Relaxed surfaces of Pd2AlGaTe6Ir4Ge4 (P21)

Miller indices refer to the conventional cell with roughly a = 19.5 Å, b = 6.4 Å, c = 6.5 Å, beta = 116.2°. A slab's termination, or an adsorbate's site, needn't be the most stable one. Unless it was free, the lattice is the bulk crystal's, which may come from another functional.

A (100) slab (2 Al, 2 Ga, 8 Ge, 8 Ir, 4 Pd and 12 Te atoms), relaxed in HSE06+D4 with the first 18 atoms held:
36
Lattice="6.3981 0 0 0 6.5138 0 0 0 30.0379" pbc="T T F"
Te 0.589 3.453 5.393
Te 3.667 0.119 5.686
Pd 6.286 5.644 6.728
Pd 2.953 2.441 6.803
Ga 0.722 1.459 7.096
Al 2.297 4.88 7.079
Ge 4.121 1.754 8.783
Ge 5.357 5.013 8.878
Ir 3.207 3.988 9.215
Ir 6.273 0.72 9.253
Te 0.747 3.193 9.9
Te 2.37 6.451 9.901
Te 5.57 0.622 11.814
Te 3.945 3.868 11.799
Ir 0.022 3.078 12.492
Ir 3.101 6.335 12.487
Ge 2.206 2.064 12.906
Ge 0.918 5.322 12.91
Ge 5.399 2.339 14.6
Ge 4.122 5.593 14.598
Ir 3.221 1.32 15.014
Ir 6.299 4.577 15.015
Te 2.362 3.773 15.649
Te 0.754 0.528 15.66
Te 3.96 1.216 17.56
Te 5.56 4.466 17.554
Ir 0.008 0.417 18.198
Ir 3.077 3.688 18.174
Ge 2.152 5.904 18.532
Ge 0.929 2.645 18.644
Ga 3.948 2.918 20.3
Al 5.47 6.017 20.295
Pd 6.175 1.915 20.616
Pd 3.074 5.243 20.672
Te 0.446 4.259 21.646
Te 3.766 0.924 21.961

A (100) slab with CO added as an adsorbate (2 Al, 1 C, 2 Ga, 8 Ge, 8 Ir, 1 O, 4 Pd and 12 Te atoms), relaxed in HSE06+D4 with the first 18 atoms held:
38
Lattice="6.3981 0 0 0 6.5138 0 0 0 30.0379" pbc="T T F"
Te 0.589 3.453 5.393
Te 3.667 0.119 5.686
Pd 6.286 5.644 6.728
Pd 2.953 2.441 6.803
Ga 0.722 1.459 7.096
Al 2.297 4.88 7.079
Ge 4.121 1.754 8.783
Ge 5.357 5.013 8.878
Ir 3.207 3.988 9.215
Ir 6.273 0.72 9.253
Te 0.747 3.193 9.9
Te 2.37 6.451 9.901
Te 5.57 0.622 11.814
Te 3.945 3.868 11.799
Ir 0.022 3.078 12.492
Ir 3.101 6.335 12.487
Ge 2.206 2.064 12.906
Ge 0.918 5.322 12.91
Ge 5.398 2.338 14.602
Ge 4.122 5.597 14.595
Ir 3.217 1.323 15.016
Ir 6.298 4.58 15.015
Te 0.753 0.529 15.664
Te 2.362 3.783 15.656
Te 5.562 4.456 17.548
Te 3.945 1.191 17.56
Ir 0.005 0.405 18.198
Ir 3.083 3.681 18.178
Ge 0.936 2.631 18.616
Ge 2.147 5.893 18.632
Ga 4 2.841 20.232
Al 5.485 6.004 20.284
Pd 6.226 1.905 20.623
Pd 3.082 5.093 20.767
Te 0.467 4.269 21.616
Te 3.79 0.908 21.916
C 3.573 4.283 22.533
O 3.655 4.09 23.644
